Relaxed point defects in Be4Si4SbAs7 (P1)

Each is one defect in a periodic cell, named by the atoms that it adds and removes. Nearby atoms may have rearranged, and its site needn't be the most stable one. Unless it was free, the lattice is the bulk crystal's, which may come from another functional.

One interstitial H atom (As28Be16HSb4Si16, charge +1), loosely relaxed in r2SCAN:
65
Lattice="-6.5585 -7.6072 -6.2761 -6.5597 7.6036 6.2818 -6.5543 7.6105 -6.2845" pbc="T T T"
Sb -12.735 1.036 -10.227
H -11.198 0.227 -10.076
Si -10.419 -2.871 -9.389
Be -10.1 0.946 -9.326
Be -13.724 3.072 -9.329
As -10.321 0.87 -7.107
As -13.662 2.947 -7.104
As -10.423 -2.815 -7.002
As -16.975 4.79 -7.01
As -10.419 4.794 -7.012
As -13.697 6.564 -7.02
Si -12.593 0.944 -6.419
Be -9.285 -0.987 -6.258
Si -9.302 2.847 -6.262
Be -12.557 4.748 -6.26
Be -15.834 6.623 -6.271
Be -9.293 6.631 -6.275
As -6.045 -2.899 -3.988
As -9.347 -0.949 -3.971
As -12.613 4.648 -3.986
As -6.047 4.689 -3.999
As -15.833 6.621 -3.98
As -9.381 6.649 -3.983
Sb -12.544 1.017 -3.872
Sb -5.971 1.041 -3.861
As -9.269 2.806 -3.874
Sb -12.535 8.646 -3.867
As -15.854 10.441 -3.894
As -9.24 10.403 -3.882
Si -10.407 -2.884 -3.114
Si -3.865 -2.849 -3.115
Si -7.169 -1.047 -3.102
Be -10.259 0.922 -3.101
Be -3.688 0.926 -3.099
Be -13.759 2.952 -3.12
Be -7.18 2.972 -3.113
Si -10.435 4.714 -3.122
Si -13.666 6.53 -3.086
Si -7.228 6.487 -3.09
Be -10.252 8.536 -3.099
Be -13.76 10.559 -3.104
As -7.109 2.931 -0.857
As -13.675 2.955 -0.868
As -13.667 10.54 -0.854
As -10.32 0.868 -0.828
As -3.762 0.874 -0.842
As -10.32 8.482 -0.844
As -13.714 14.154 -0.763
As -10.421 4.791 -0.736
As -13.698 6.56 -0.724
As -7.155 6.552 -0.727
Si -12.611 0.946 -0.219
Si -6.027 0.946 -0.126
Si -12.582 8.556 -0.122
Si -9.311 2.844 0.007
Si -2.748 2.837 0.009
Be -12.559 4.74 0.016
Be -6.008 4.725 0.015
Be -9.299 6.631 0.016
Si -9.315 10.445 0.018
Be -12.564 12.346 -0.001
As -6.05 4.637 2.293
As -9.338 6.663 2.301
As -9.286 10.419 2.402
Si -7.158 6.515 3.153

One interstitial H atom (As28Be16HSb4Si16, charge -1), loosely relaxed in r2SCAN:
65
Lattice="-6.5585 -7.6072 -6.2761 -6.5597 7.6036 6.2818 -6.5543 7.6105 -6.2845" pbc="T T T"
Sb -12.515 1.046 -10.157
Si -10.422 -2.856 -9.394
Be -13.739 2.973 -9.4
Be -10.234 0.956 -9.348
As -10.324 0.89 -7.098
As -13.668 2.947 -7.134
As -10.438 -2.812 -7.002
As -16.981 4.801 -7.004
As -10.433 4.807 -6.991
As -13.689 6.583 -7.004
Si -12.59 0.957 -6.401
Be -9.307 -0.973 -6.258
Be -12.572 4.752 -6.254
Be -15.836 6.621 -6.265
Be -9.306 6.652 -6.266
Si -9.304 2.86 -6.244
As -6.046 -2.929 -3.996
As -9.318 -0.942 -3.976
As -12.617 4.679 -3.978
As -6.06 4.664 -3.963
As -15.903 6.678 -3.969
As -9.325 6.687 -3.983
Sb -12.541 1.028 -3.856
As -9.273 2.837 -3.858
Sb -12.527 8.635 -3.866
As -9.274 10.435 -3.881
Sb -5.987 1.048 -3.838
As -15.758 10.43 -3.779
Si -10.416 -2.852 -3.117
Si -3.855 -2.883 -3.094
Si -7.143 -1.066 -3.089
Be -10.244 0.927 -3.118
Be -3.693 0.939 -3.094
Be -13.744 2.965 -3.099
Si -10.419 4.772 -3.126
Si -13.725 6.552 -3.103
Si -7.146 6.555 -3.105
Be -10.246 8.545 -3.1
Be -13.684 10.578 -3.067
Be -7.195 2.973 -3.027
As -10.333 0.8 -0.881
As -3.789 0.893 -0.835
As -13.661 2.938 -0.847
As -7.275 2.942 -0.777
As -10.448 4.888 -0.765
As -10.318 8.496 -0.837
As -13.648 10.554 -0.82
As -13.738 6.589 -0.731
As -7.141 6.566 -0.733
As -13.736 14.157 -0.733
Si -12.578 0.926 -0.134
Si -6.076 1.02 -0.135
Si -12.585 8.563 -0.104
Si -2.747 2.847 0.01
Be -6.047 4.696 0.001
Be -12.574 4.776 -0.003
Be -9.28 6.655 0.018
Si -9.311 10.459 0.017
Be -12.57 12.356 0.035
Si -9.764 2.82 0.2
H -11.202 2.808 0.768
As -6.045 4.676 2.301
As -9.348 6.661 2.315
As -9.275 10.431 2.406
Si -7.17 6.533 3.183
